Relaxed structures from a DFT study of a vacancy of B in BAs (F-43m)

They can include metastable forms and reference structures, such as a clean host or a free molecule. Learned potentials proposed many of the starting structures, and made any amorphous part.

A periodic cell (108 As and 107 B atoms, charge -1, net moment 2 μB), relaxed in HSE06:
215
Lattice="0 14.3535 0 -14.3535 0 0 0 0 14.3535" pbc="T T T"
B -9.569 0 0
B -4.784 0 0
B 0 0 0
B -11.962 2.396 -0.001
B -7.177 2.394 0
B -2.391 2.396 0.001
B -9.571 4.787 -0.001
B -4.782 4.787 0
B 0 4.787 0
B -11.963 7.177 0
B -7.176 7.177 0
B -2.39 7.177 0
B -9.571 9.566 0
B -4.782 9.566 -0.001
B 0 9.566 0
B -11.962 11.957 0.001
B -7.177 11.96 0
B -2.391 11.957 -0.001
As -13.157 1.195 1.192
As -8.373 1.197 1.196
As -3.588 1.198 1.195
As -10.767 3.592 1.198
As -5.98 3.591 1.196
As -1.194 3.591 1.199
As -13.159 5.982 1.2
As -8.375 5.981 1.199
As -3.585 5.982 1.2
As -10.768 8.371 1.2
As -5.978 8.372 1.199
As -1.194 8.371 1.2
As -13.159 10.762 1.198
As -8.373 10.763 1.196
As -3.586 10.761 1.198
As -10.765 13.155 1.195
As -5.98 13.156 1.196
As -1.196 13.158 1.192
B -11.96 0.001 2.388
B -7.177 0 2.392
B -14.352 2.386 2.386
B -9.569 2.394 2.392
B -4.783 2.395 2.393
B -11.965 4.784 2.398
B -7.176 4.787 2.394
B -2.386 4.79 2.4
B -9.576 7.173 2.399
B -4.777 7.18 2.399
B 0 7.177 2.402
B -11.967 9.563 2.4
B -7.177 9.566 2.394
B -2.388 9.569 2.398
B -9.57 11.958 2.393
B -4.784 11.959 2.392
B -0.001 11.967 2.386
B -2.393 14.352 2.389
As -10.763 1.195 3.586
As -5.981 1.198 3.588
As -1.197 1.193 3.584
As -13.159 3.578 3.586
As -8.375 3.592 3.59
As -3.585 3.59 3.591
As -10.783 5.982 3.606
As -5.976 5.982 3.592
As -1.186 5.981 3.607
As -13.167 8.373 3.607
As -8.377 8.371 3.591
As -3.57 8.371 3.607
As -10.768 10.763 3.591
As -5.978 10.761 3.59
As -1.194 10.776 3.586
As -13.156 13.16 3.584
As -8.372 13.155 3.588
As -3.59 13.158 3.586
B -9.565 0.001 4.783
B 0 0 4.782
B -11.96 2.388 4.783
B -7.176 2.396 4.785
B -2.394 2.384 4.783
B -14.344 4.764 4.787
B -9.575 4.784 4.789
B -4.776 4.79 4.79
B -11.998 7.164 4.821
B -7.176 7.177 4.786
B -2.355 7.189 4.821
B -9.577 9.563 4.79
B -4.778 9.569 4.789
B -0.009 9.589 4.787
B -11.959 11.97 4.782
B -7.177 11.957 4.785
B -2.393 11.966 4.783
B -4.788 14.352 4.783
As -13.156 1.193 5.979
As -8.368 1.195 5.98
As -3.592 1.193 5.98
As -10.763 3.578 5.983
As -5.978 3.591 5.982
As -1.199 3.575 5.977
As -13.211 5.95 6.034
As -8.377 5.982 5.982
As -3.569 5.981 5.99
As -10.784 8.373 5.99
As -5.976 8.371 5.982
As -1.142 8.404 6.034
As -13.154 10.778 5.977
As -8.375 10.762 5.982
As -3.59 10.775 5.983
As -10.761 13.16 5.98
As -5.985 13.158 5.98
As -1.197 13.16 5.98
B -11.959 0 7.176
B -7.177 0 7.176
B -2.394 0 7.176
B -9.563 2.386 7.175
B -4.79 2.386 7.178
B 0 2.386 7.176
B -11.964 4.764 7.167
B -7.177 4.787 7.176
B -2.389 4.764 7.186
B -9.578 7.177 7.176
B -4.775 7.177 7.176
B -11.964 9.589 7.186
B -7.177 9.566 7.176
B -2.389 9.589 7.167
B -9.563 11.967 7.178
B -4.79 11.967 7.175
B 0 11.968 7.176
As -1.142 5.95 8.319
As -13.211 8.404 8.319
As -10.761 1.193 8.373
As -5.985 1.195 8.372
As -1.197 1.193 8.373
As -13.154 3.575 8.376
As -8.375 3.591 8.371
As -3.59 3.578 8.37
As -10.784 5.981 8.363
As -5.976 5.982 8.371
As -8.377 8.371 8.371
As -3.569 8.373 8.363
As -10.763 10.775 8.37
As -5.978 10.762 8.371
As -1.199 10.778 8.376
As -13.156 13.16 8.373
As -8.369 13.158 8.372
As -3.592 13.16 8.373
B -11.998 7.189 9.532
B -2.355 7.164 9.532
B -4.788 0.001 9.569
B 0 0 9.571
B -11.959 2.384 9.57
B -7.177 2.396 9.568
B -2.393 2.388 9.57
B -9.577 4.79 9.563
B -4.778 4.784 9.564
B -0.009 4.764 9.565
B -7.177 7.177 9.566
B -14.344 9.589 9.565
B -9.575 9.569 9.564
B -4.776 9.563 9.563
B -11.96 11.965 9.57
B -7.176 11.957 9.568
B -2.394 11.97 9.57
B -9.565 14.352 9.569
As -13.167 5.981 10.745
As -3.57 5.982 10.746
As -10.783 8.371 10.746
As -1.186 8.373 10.745
As -13.156 1.193 10.769
As -8.372 1.198 10.765
As -3.59 1.195 10.766
As -10.768 3.59 10.762
As -5.978 3.592 10.763
As -1.194 3.578 10.767
As -8.377 5.982 10.761
As -5.976 8.371 10.761
As -13.159 10.775 10.767
As -8.375 10.761 10.763
As -3.585 10.763 10.762
As -10.763 13.158 10.766
As -5.981 13.155 10.765
As -1.197 13.16 10.769
B -7.177 0 11.961
B -2.393 0.001 11.964
B -9.57 2.395 11.96
B -4.784 2.394 11.961
B -0.001 2.386 11.966
B -11.967 4.79 11.953
B -7.177 4.787 11.959
B -2.388 4.784 11.955
B -9.576 7.18 11.954
B -4.777 7.173 11.954
B 0 7.177 11.951
B -11.965 9.569 11.955
B -7.176 9.566 11.959
B -2.387 9.563 11.953
B -14.352 11.967 11.966
B -9.569 11.959 11.961
B -4.783 11.958 11.96
B -11.96 14.352 11.964
As -10.765 1.198 13.157
As -5.98 1.197 13.157
As -1.196 1.195 13.161
As -13.159 3.591 13.154
As -8.373 3.59 13.156
As -3.586 3.592 13.155
As -10.768 5.982 13.153
As -5.978 5.981 13.154
As -1.194 5.982 13.152
As -13.159 8.371 13.152
As -8.376 8.372 13.154
As -3.585 8.371 13.153
As -10.767 10.761 13.155
As -5.98 10.763 13.157
As -1.195 10.762 13.154
As -13.157 13.158 13.161
As -8.373 13.156 13.157
As -3.588 13.155 13.157

The perfect supercell (108 As and 108 B atoms), relaxed in DD-r2SCAN:
216
Lattice="0 14.3535 0 -14.3535 0 0 0 0 14.3535" pbc="T T T"
B -9.569 0 0
B -4.785 0 0
B 0 0 0
B -11.961 2.392 0
B -7.177 2.392 0
B -2.392 2.392 0
B -9.569 4.785 0
B -4.785 4.785 0
B 0 4.785 0
B -11.961 7.177 0
B -7.177 7.177 0
B -2.392 7.177 0
B -9.569 9.569 0
B -4.785 9.569 0
B 0 9.569 0
B -11.961 11.961 0
B -7.177 11.961 0
B -2.392 11.961 0
As -13.157 1.196 1.196
As -8.373 1.196 1.196
As -3.588 1.196 1.196
As -10.765 3.588 1.196
As -5.981 3.588 1.196
As -1.196 3.588 1.196
As -13.157 5.981 1.196
As -8.373 5.981 1.196
As -3.588 5.981 1.196
As -10.765 8.373 1.196
As -5.981 8.373 1.196
As -1.196 8.373 1.196
As -13.157 10.765 1.196
As -8.373 10.765 1.196
As -3.588 10.765 1.196
As -10.765 13.157 1.196
As -5.981 13.157 1.196
As -1.196 13.157 1.196
B -11.961 0 2.392
B -7.177 0 2.392
B -2.392 0 2.392
B -9.569 2.392 2.392
B -4.785 2.392 2.392
B 0 2.392 2.392
B -11.961 4.785 2.392
B -7.177 4.785 2.392
B -2.392 4.785 2.392
B -9.569 7.177 2.392
B -4.785 7.177 2.392
B 0 7.177 2.392
B -11.961 9.569 2.392
B -7.177 9.569 2.392
B -2.392 9.569 2.392
B -9.569 11.961 2.392
B -4.785 11.961 2.392
B 0 11.961 2.392
As -10.765 1.196 3.588
As -5.981 1.196 3.588
As -1.196 1.196 3.588
As -13.157 3.588 3.588
As -8.373 3.588 3.588
As -3.588 3.588 3.588
As -10.765 5.981 3.588
As -5.981 5.981 3.588
As -1.196 5.981 3.588
As -13.157 8.373 3.588
As -8.373 8.373 3.588
As -3.588 8.373 3.588
As -10.765 10.765 3.588
As -5.981 10.765 3.588
As -1.196 10.765 3.588
As -13.157 13.157 3.588
As -8.373 13.157 3.588
As -3.588 13.157 3.588
B -9.569 0 4.785
B -4.785 0 4.785
B 0 0 4.785
B -11.961 2.392 4.785
B -7.177 2.392 4.785
B -2.392 2.392 4.785
B -9.569 4.785 4.785
B -4.785 4.785 4.785
B 0 4.785 4.785
B -11.961 7.177 4.785
B -7.177 7.177 4.785
B -2.392 7.177 4.785
B -9.569 9.569 4.785
B -4.785 9.569 4.785
B 0 9.569 4.785
B -11.961 11.961 4.785
B -7.177 11.961 4.785
B -2.392 11.961 4.785
As -13.157 1.196 5.981
As -8.373 1.196 5.981
As -3.588 1.196 5.981
As -10.765 3.588 5.981
As -5.981 3.588 5.981
As -1.196 3.588 5.981
As -13.157 5.981 5.981
As -8.373 5.981 5.981
As -3.588 5.981 5.981
As -10.765 8.373 5.981
As -5.981 8.373 5.981
As -1.196 8.373 5.981
As -13.157 10.765 5.981
As -8.373 10.765 5.981
As -3.588 10.765 5.981
As -10.765 13.157 5.981
As -5.981 13.157 5.981
As -1.196 13.157 5.981
B -11.961 0 7.177
B -7.177 0 7.177
B -2.392 0 7.177
B -9.569 2.392 7.177
B -4.785 2.392 7.177
B 0 2.392 7.177
B -11.961 4.785 7.177
B -7.177 4.785 7.177
B -2.392 4.785 7.177
B -9.569 7.177 7.177
B -4.785 7.177 7.177
B 0 7.177 7.177
B -11.961 9.569 7.177
B -7.177 9.569 7.177
B -2.392 9.569 7.177
B -9.569 11.961 7.177
B -4.785 11.961 7.177
B 0 11.961 7.177
As -10.765 1.196 8.373
As -5.981 1.196 8.373
As -1.196 1.196 8.373
As -13.157 3.588 8.373
As -8.373 3.588 8.373
As -3.588 3.588 8.373
As -10.765 5.981 8.373
As -5.981 5.981 8.373
As -1.196 5.981 8.373
As -13.157 8.373 8.373
As -8.373 8.373 8.373
As -3.588 8.373 8.373
As -10.765 10.765 8.373
As -5.981 10.765 8.373
As -1.196 10.765 8.373
As -13.157 13.157 8.373
As -8.373 13.157 8.373
As -3.588 13.157 8.373
B -9.569 0 9.569
B -4.785 0 9.569
B 0 0 9.569
B -11.961 2.392 9.569
B -7.177 2.392 9.569
B -2.392 2.392 9.569
B -9.569 4.785 9.569
B -4.785 4.785 9.569
B 0 4.785 9.569
B -11.961 7.177 9.569
B -7.177 7.177 9.569
B -2.392 7.177 9.569
B -9.569 9.569 9.569
B -4.785 9.569 9.569
B 0 9.569 9.569
B -11.961 11.961 9.569
B -7.177 11.961 9.569
B -2.392 11.961 9.569
As -13.157 1.196 10.765
As -8.373 1.196 10.765
As -3.588 1.196 10.765
As -10.765 3.588 10.765
As -5.981 3.588 10.765
As -1.196 3.588 10.765
As -13.157 5.981 10.765
As -8.373 5.981 10.765
As -3.588 5.981 10.765
As -10.765 8.373 10.765
As -5.981 8.373 10.765
As -1.196 8.373 10.765
As -13.157 10.765 10.765
As -8.373 10.765 10.765
As -3.588 10.765 10.765
As -10.765 13.157 10.765
As -5.981 13.157 10.765
As -1.196 13.157 10.765
B -11.961 0 11.961
B -7.177 0 11.961
B -2.392 0 11.961
B -9.569 2.392 11.961
B -4.785 2.392 11.961
B 0 2.392 11.961
B -11.961 4.785 11.961
B -7.177 4.785 11.961
B -2.392 4.785 11.961
B -9.569 7.177 11.961
B -4.785 7.177 11.961
B 0 7.177 11.961
B -11.961 9.569 11.961
B -7.177 9.569 11.961
B -2.392 9.569 11.961
B -9.569 11.961 11.961
B -4.785 11.961 11.961
B 0 11.961 11.961
As -10.765 1.196 13.157
As -5.981 1.196 13.157
As -1.196 1.196 13.157
As -13.157 3.588 13.157
As -8.373 3.588 13.157
As -3.588 3.588 13.157
As -10.765 5.981 13.157
As -5.981 5.981 13.157
As -1.196 5.981 13.157
As -13.157 8.373 13.157
As -8.373 8.373 13.157
As -3.588 8.373 13.157
As -10.765 10.765 13.157
As -5.981 10.765 13.157
As -1.196 10.765 13.157
As -13.157 13.157 13.157
As -8.373 13.157 13.157
As -3.588 13.157 13.157

The perfect supercell (108 As and 108 B atoms), relaxed in HISS:
216
Lattice="0 14.3535 0 -14.3535 0 0 0 0 14.3535" pbc="T T T"
B -9.569 0 0
B -4.785 0 0
B 0 0 0
B -11.961 2.392 0
B -7.177 2.392 0
B -2.392 2.392 0
B -9.569 4.785 0
B -4.785 4.785 0
B 0 4.785 0
B -11.961 7.177 0
B -7.177 7.177 0
B -2.392 7.177 0
B -9.569 9.569 0
B -4.785 9.569 0
B 0 9.569 0
B -11.961 11.961 0
B -7.177 11.961 0
B -2.392 11.961 0
As -13.157 1.196 1.196
As -8.373 1.196 1.196
As -3.588 1.196 1.196
As -10.765 3.588 1.196
As -5.981 3.588 1.196
As -1.196 3.588 1.196
As -13.157 5.981 1.196
As -8.373 5.981 1.196
As -3.588 5.981 1.196
As -10.765 8.373 1.196
As -5.981 8.373 1.196
As -1.196 8.373 1.196
As -13.157 10.765 1.196
As -8.373 10.765 1.196
As -3.588 10.765 1.196
As -10.765 13.157 1.196
As -5.981 13.157 1.196
As -1.196 13.157 1.196
B -11.961 0 2.392
B -7.177 0 2.392
B -2.392 0 2.392
B -9.569 2.392 2.392
B -4.785 2.392 2.392
B 0 2.392 2.392
B -11.961 4.785 2.392
B -7.177 4.785 2.392
B -2.392 4.785 2.392
B -9.569 7.177 2.392
B -4.785 7.177 2.392
B 0 7.177 2.392
B -11.961 9.569 2.392
B -7.177 9.569 2.392
B -2.392 9.569 2.392
B -9.569 11.961 2.392
B -4.785 11.961 2.392
B 0 11.961 2.392
As -10.765 1.196 3.588
As -5.981 1.196 3.588
As -1.196 1.196 3.588
As -13.157 3.588 3.588
As -8.373 3.588 3.588
As -3.588 3.588 3.588
As -10.765 5.981 3.588
As -5.981 5.981 3.588
As -1.196 5.981 3.588
As -13.157 8.373 3.588
As -8.373 8.373 3.588
As -3.588 8.373 3.588
As -10.765 10.765 3.588
As -5.981 10.765 3.588
As -1.196 10.765 3.588
As -13.157 13.157 3.588
As -8.373 13.157 3.588
As -3.588 13.157 3.588
B -9.569 0 4.785
B -4.785 0 4.785
B 0 0 4.785
B -11.961 2.392 4.785
B -7.177 2.392 4.785
B -2.392 2.392 4.785
B -9.569 4.785 4.785
B -4.785 4.785 4.785
B 0 4.785 4.785
B -11.961 7.177 4.785
B -7.177 7.177 4.785
B -2.392 7.177 4.785
B -9.569 9.569 4.785
B -4.785 9.569 4.785
B 0 9.569 4.785
B -11.961 11.961 4.785
B -7.177 11.961 4.785
B -2.392 11.961 4.785
As -13.157 1.196 5.981
As -8.373 1.196 5.981
As -3.588 1.196 5.981
As -10.765 3.588 5.981
As -5.981 3.588 5.981
As -1.196 3.588 5.981
As -13.157 5.981 5.981
As -8.373 5.981 5.981
As -3.588 5.981 5.981
As -10.765 8.373 5.981
As -5.981 8.373 5.981
As -1.196 8.373 5.981
As -13.157 10.765 5.981
As -8.373 10.765 5.981
As -3.588 10.765 5.981
As -10.765 13.157 5.981
As -5.981 13.157 5.981
As -1.196 13.157 5.981
B -11.961 0 7.177
B -7.177 0 7.177
B -2.392 0 7.177
B -9.569 2.392 7.177
B -4.785 2.392 7.177
B 0 2.392 7.177
B -11.961 4.785 7.177
B -7.177 4.785 7.177
B -2.392 4.785 7.177
B -9.569 7.177 7.177
B -4.785 7.177 7.177
B 0 7.177 7.177
B -11.961 9.569 7.177
B -7.177 9.569 7.177
B -2.392 9.569 7.177
B -9.569 11.961 7.177
B -4.785 11.961 7.177
B 0 11.961 7.177
As -10.765 1.196 8.373
As -5.981 1.196 8.373
As -1.196 1.196 8.373
As -13.157 3.588 8.373
As -8.373 3.588 8.373
As -3.588 3.588 8.373
As -10.765 5.981 8.373
As -5.981 5.981 8.373
As -1.196 5.981 8.373
As -13.157 8.373 8.373
As -8.373 8.373 8.373
As -3.588 8.373 8.373
As -10.765 10.765 8.373
As -5.981 10.765 8.373
As -1.196 10.765 8.373
As -13.157 13.157 8.373
As -8.373 13.157 8.373
As -3.588 13.157 8.373
B -9.569 0 9.569
B -4.785 0 9.569
B 0 0 9.569
B -11.961 2.392 9.569
B -7.177 2.392 9.569
B -2.392 2.392 9.569
B -9.569 4.785 9.569
B -4.785 4.785 9.569
B 0 4.785 9.569
B -11.961 7.177 9.569
B -7.177 7.177 9.569
B -2.392 7.177 9.569
B -9.569 9.569 9.569
B -4.785 9.569 9.569
B 0 9.569 9.569
B -11.961 11.961 9.569
B -7.177 11.961 9.569
B -2.392 11.961 9.569
As -13.157 1.196 10.765
As -8.373 1.196 10.765
As -3.588 1.196 10.765
As -10.765 3.588 10.765
As -5.981 3.588 10.765
As -1.196 3.588 10.765
As -13.157 5.981 10.765
As -8.373 5.981 10.765
As -3.588 5.981 10.765
As -10.765 8.373 10.765
As -5.981 8.373 10.765
As -1.196 8.373 10.765
As -13.157 10.765 10.765
As -8.373 10.765 10.765
As -3.588 10.765 10.765
As -10.765 13.157 10.765
As -5.981 13.157 10.765
As -1.196 13.157 10.765
B -11.961 0 11.961
B -7.177 0 11.961
B -2.392 0 11.961
B -9.569 2.392 11.961
B -4.785 2.392 11.961
B 0 2.392 11.961
B -11.961 4.785 11.961
B -7.177 4.785 11.961
B -2.392 4.785 11.961
B -9.569 7.177 11.961
B -4.785 7.177 11.961
B 0 7.177 11.961
B -11.961 9.569 11.961
B -7.177 9.569 11.961
B -2.392 9.569 11.961
B -9.569 11.961 11.961
B -4.785 11.961 11.961
B 0 11.961 11.961
As -10.765 1.196 13.157
As -5.981 1.196 13.157
As -1.196 1.196 13.157
As -13.157 3.588 13.157
As -8.373 3.588 13.157
As -3.588 3.588 13.157
As -10.765 5.981 13.157
As -5.981 5.981 13.157
As -1.196 5.981 13.157
As -13.157 8.373 13.157
As -8.373 8.373 13.157
As -3.588 8.373 13.157
As -10.765 10.765 13.157
As -5.981 10.765 13.157
As -1.196 10.765 13.157
As -13.157 13.157 13.157
As -8.373 13.157 13.157
As -3.588 13.157 13.157

The perfect supercell (108 As and 108 B atoms), relaxed in r2SCAN:
216
Lattice="0 14.3535 0 -14.3535 0 0 0 0 14.3535" pbc="T T T"
B -9.569 0 0
B -4.785 0 0
B 0 0 0
B -11.961 2.392 0
B -7.177 2.392 0
B -2.392 2.392 0
B -9.569 4.785 0
B -4.785 4.785 0
B 0 4.785 0
B -11.961 7.177 0
B -7.177 7.177 0
B -2.392 7.177 0
B -9.569 9.569 0
B -4.785 9.569 0
B 0 9.569 0
B -11.961 11.961 0
B -7.177 11.961 0
B -2.392 11.961 0
As -13.157 1.196 1.196
As -8.373 1.196 1.196
As -3.588 1.196 1.196
As -10.765 3.588 1.196
As -5.981 3.588 1.196
As -1.196 3.588 1.196
As -13.157 5.981 1.196
As -8.373 5.981 1.196
As -3.588 5.981 1.196
As -10.765 8.373 1.196
As -5.981 8.373 1.196
As -1.196 8.373 1.196
As -13.157 10.765 1.196
As -8.373 10.765 1.196
As -3.588 10.765 1.196
As -10.765 13.157 1.196
As -5.981 13.157 1.196
As -1.196 13.157 1.196
B -11.961 0 2.392
B -7.177 0 2.392
B -2.392 0 2.392
B -9.569 2.392 2.392
B -4.785 2.392 2.392
B 0 2.392 2.392
B -11.961 4.785 2.392
B -7.177 4.785 2.392
B -2.392 4.785 2.392
B -9.569 7.177 2.392
B -4.785 7.177 2.392
B 0 7.177 2.392
B -11.961 9.569 2.392
B -7.177 9.569 2.392
B -2.392 9.569 2.392
B -9.569 11.961 2.392
B -4.785 11.961 2.392
B 0 11.961 2.392
As -10.765 1.196 3.588
As -5.981 1.196 3.588
As -1.196 1.196 3.588
As -13.157 3.588 3.588
As -8.373 3.588 3.588
As -3.588 3.588 3.588
As -10.765 5.981 3.588
As -5.981 5.981 3.588
As -1.196 5.981 3.588
As -13.157 8.373 3.588
As -8.373 8.373 3.588
As -3.588 8.373 3.588
As -10.765 10.765 3.588
As -5.981 10.765 3.588
As -1.196 10.765 3.588
As -13.157 13.157 3.588
As -8.373 13.157 3.588
As -3.588 13.157 3.588
B -9.569 0 4.785
B -4.785 0 4.785
B 0 0 4.785
B -11.961 2.392 4.785
B -7.177 2.392 4.785
B -2.392 2.392 4.785
B -9.569 4.785 4.785
B -4.785 4.785 4.785
B 0 4.785 4.785
B -11.961 7.177 4.785
B -7.177 7.177 4.785
B -2.392 7.177 4.785
B -9.569 9.569 4.785
B -4.785 9.569 4.785
B 0 9.569 4.785
B -11.961 11.961 4.785
B -7.177 11.961 4.785
B -2.392 11.961 4.785
As -13.157 1.196 5.981
As -8.373 1.196 5.981
As -3.588 1.196 5.981
As -10.765 3.588 5.981
As -5.981 3.588 5.981
As -1.196 3.588 5.981
As -13.157 5.981 5.981
As -8.373 5.981 5.981
As -3.588 5.981 5.981
As -10.765 8.373 5.981
As -5.981 8.373 5.981
As -1.196 8.373 5.981
As -13.157 10.765 5.981
As -8.373 10.765 5.981
As -3.588 10.765 5.981
As -10.765 13.157 5.981
As -5.981 13.157 5.981
As -1.196 13.157 5.981
B -11.961 0 7.177
B -7.177 0 7.177
B -2.392 0 7.177
B -9.569 2.392 7.177
B -4.785 2.392 7.177
B 0 2.392 7.177
B -11.961 4.785 7.177
B -7.177 4.785 7.177
B -2.392 4.785 7.177
B -9.569 7.177 7.177
B -4.785 7.177 7.177
B 0 7.177 7.177
B -11.961 9.569 7.177
B -7.177 9.569 7.177
B -2.392 9.569 7.177
B -9.569 11.961 7.177
B -4.785 11.961 7.177
B 0 11.961 7.177
As -10.765 1.196 8.373
As -5.981 1.196 8.373
As -1.196 1.196 8.373
As -13.157 3.588 8.373
As -8.373 3.588 8.373
As -3.588 3.588 8.373
As -10.765 5.981 8.373
As -5.981 5.981 8.373
As -1.196 5.981 8.373
As -13.157 8.373 8.373
As -8.373 8.373 8.373
As -3.588 8.373 8.373
As -10.765 10.765 8.373
As -5.981 10.765 8.373
As -1.196 10.765 8.373
As -13.157 13.157 8.373
As -8.373 13.157 8.373
As -3.588 13.157 8.373
B -9.569 0 9.569
B -4.785 0 9.569
B 0 0 9.569
B -11.961 2.392 9.569
B -7.177 2.392 9.569
B -2.392 2.392 9.569
B -9.569 4.785 9.569
B -4.785 4.785 9.569
B 0 4.785 9.569
B -11.961 7.177 9.569
B -7.177 7.177 9.569
B -2.392 7.177 9.569
B -9.569 9.569 9.569
B -4.785 9.569 9.569
B 0 9.569 9.569
B -11.961 11.961 9.569
B -7.177 11.961 9.569
B -2.392 11.961 9.569
As -13.157 1.196 10.765
As -8.373 1.196 10.765
As -3.588 1.196 10.765
As -10.765 3.588 10.765
As -5.981 3.588 10.765
As -1.196 3.588 10.765
As -13.157 5.981 10.765
As -8.373 5.981 10.765
As -3.588 5.981 10.765
As -10.765 8.373 10.765
As -5.981 8.373 10.765
As -1.196 8.373 10.765
As -13.157 10.765 10.765
As -8.373 10.765 10.765
As -3.588 10.765 10.765
As -10.765 13.157 10.765
As -5.981 13.157 10.765
As -1.196 13.157 10.765
B -11.961 0 11.961
B -7.177 0 11.961
B -2.392 0 11.961
B -9.569 2.392 11.961
B -4.785 2.392 11.961
B 0 2.392 11.961
B -11.961 4.785 11.961
B -7.177 4.785 11.961
B -2.392 4.785 11.961
B -9.569 7.177 11.961
B -4.785 7.177 11.961
B 0 7.177 11.961
B -11.961 9.569 11.961
B -7.177 9.569 11.961
B -2.392 9.569 11.961
B -9.569 11.961 11.961
B -4.785 11.961 11.961
B 0 11.961 11.961
As -10.765 1.196 13.157
As -5.981 1.196 13.157
As -1.196 1.196 13.157
As -13.157 3.588 13.157
As -8.373 3.588 13.157
As -3.588 3.588 13.157
As -10.765 5.981 13.157
As -5.981 5.981 13.157
As -1.196 5.981 13.157
As -13.157 8.373 13.157
As -8.373 8.373 13.157
As -3.588 8.373 13.157
As -10.765 10.765 13.157
As -5.981 10.765 13.157
As -1.196 10.765 13.157
As -13.157 13.157 13.157
As -8.373 13.157 13.157
As -3.588 13.157 13.157

The perfect supercell (32 As and 32 B atoms), relaxed in HSE06:
64
Lattice="0 9.569 0 -9.569 0 0 0 0 9.569" pbc="T T T"
As -8.374 1.195 1.197
As -3.589 1.195 1.197
As -5.982 3.587 1.197
As -1.197 3.587 1.197
As -8.374 5.98 1.197
As -3.589 5.98 1.197
As -5.982 8.372 1.197
As -1.197 8.372 1.197
B -7.176 0.001 2.391
B -2.391 0.001 2.391
B -9.568 2.393 2.391
B -4.784 2.393 2.391
B -7.176 4.785 2.391
B -2.391 4.785 2.391
B -9.568 7.178 2.391
B -4.784 7.178 2.391
As -5.982 1.195 3.589
As -1.197 1.195 3.589
As -8.374 3.587 3.589
As -3.589 3.587 3.589
As -5.982 5.98 3.589
As -1.197 5.98 3.589
As -8.374 8.372 3.589
As -3.589 8.372 3.589
B -9.568 0.001 4.784
B -4.784 0.001 4.784
B -7.176 2.393 4.784
B -2.391 2.393 4.784
B -9.568 4.785 4.784
B -4.784 4.785 4.784
B -7.176 7.178 4.784
B -2.391 7.178 4.784
As -8.374 1.195 5.982
As -3.589 1.195 5.982
As -5.982 3.587 5.982
As -1.197 3.587 5.982
As -8.374 5.98 5.982
As -3.589 5.98 5.982
As -5.982 8.372 5.982
As -1.197 8.372 5.982
B -7.176 0.001 7.176
B -2.391 0.001 7.176
B -9.568 2.393 7.176
B -4.784 2.393 7.176
B -7.176 4.785 7.176
B -2.391 4.785 7.176
B -9.568 7.178 7.176
B -4.784 7.178 7.176
As -5.982 1.195 8.374
As -1.197 1.195 8.374
As -8.374 3.587 8.374
As -3.589 3.587 8.374
As -5.982 5.98 8.374
As -1.197 5.98 8.374
As -8.374 8.372 8.374
As -3.589 8.372 8.374
B -9.568 0.001 9.568
B -4.784 0.001 9.568
B -7.176 2.393 9.568
B -2.391 2.393 9.568
B -9.568 4.785 9.568
B -4.784 4.785 9.568
B -7.176 7.178 9.568
B -2.391 7.178 9.568
